Relaxed structures: BaRhO6I

In BaRhO6I, every Ba atom was replaced by Ca or Sr. Each began in the structure of BaRhO6I, and the atoms and the lattice relaxed within its symmetry.

BaRhO6I (P312), relaxed in r2SCAN+D3(BJ)-ATM:
{"group": "P312", "cell": {"a": 5.226, "c": 5.78}, "sites": [["Ba", "1a", 0, 0, 0], ["I", "1f", "2/3", "1/3", 0.5], ["O", "6l", 0.3812, 0.017, 0.6864], ["Rh", "1d", "1/3", "2/3", 0.5]]}

CaRhO6I (P312), relaxed in PBEsol:
{"group": "P312", "cell": {"a": 5.184, "c": 4.978}, "sites": [["Ca", "1a", 0, 0, 0], ["I", "1f", "2/3", "1/3", 0.5], ["O", "6l", 0.3676, 0.0085, 0.7142], ["Rh", "1d", "1/3", "2/3", 0.5]]}

SrRhO6I (P312), relaxed in r2SCAN+D3(BJ)-ATM:
{"group": "P312", "cell": {"a": 5.202, "c": 5.353}, "sites": [["I", "1f", "2/3", "1/3", 0.5], ["O", "6l", 0.3775, 0.017, 0.7001], ["Rh", "1d", "1/3", "2/3", 0.5], ["Sr", "1a", 0, 0, 0]]}

CaRhO6I (P312), held on the lattice of BaRhO6I, relaxed in r2SCAN:
{"group": "P312", "cell": {"a": 5.235, "c": 5.804}, "sites": [["Ca", "1a", 0, 0, 0], ["I", "1f", "2/3", "1/3", 0.5], ["O", "6l", 0.373, 0.0163, 0.6879], ["Rh", "1d", "1/3", "2/3", 0.5]]}

CaRhO6I (P312), held on the lattice of BaRhO6I, relaxed in PBEsol:
{"group": "P312", "cell": {"a": 5.237, "c": 5.74}, "sites": [["Ca", "1a", 0, 0, 0], ["I", "1f", "2/3", "1/3", 0.5], ["O", "6l", 0.3682, 0.0073, 0.6905], ["Rh", "1d", "1/3", "2/3", 0.5]]}
